Relaxed structures: Ag3Sn with Fe on 4 of 18 Ag sites and Bi on 1 of 6 Sn sites

The cell and atoms relaxed within their starting symmetry. The learned potential PET-MAD chose the sites of any additives.

The crystal (Ag14BiFe4Sn5), relaxed in r2SCAN:
24
Lattice="7.044 0.0965 0.0297 3.331 6.8426 0.0315 0.6296 1.5791 9.1651" pbc="T T T"
Ag 4.599 5.125 0.313
Ag 2.417 3.204 0.542
Bi 6.496 2.891 1.019
Ag 4.121 1.011 1.265
Ag 1.379 0.685 1.945
Sn 9.417 5.814 2.194
Ag 6.506 5.474 2.703
Ag 4.211 3.564 2.836
Ag 8.466 3.437 3.541
Ag 6.16 1.425 3.678
Sn 3.195 1.116 4.194
Fe 3.92 5.859 4.483
Fe 8.531 5.938 4.967
Sn 6.052 3.976 5.135
Fe 3.318 3.698 5.576
Ag 0.915 1.719 5.806
Fe 5.023 1.448 6.191
Ag 6.2 6.466 6.676
Sn 3.214 6.175 7.047
Ag 8.065 4.355 7.24
Ag 5.167 4.037 7.872
Sn 2.958 2.239 8.016
Ag 6.978 1.901 8.544
Ag 8.083 6.978 8.869
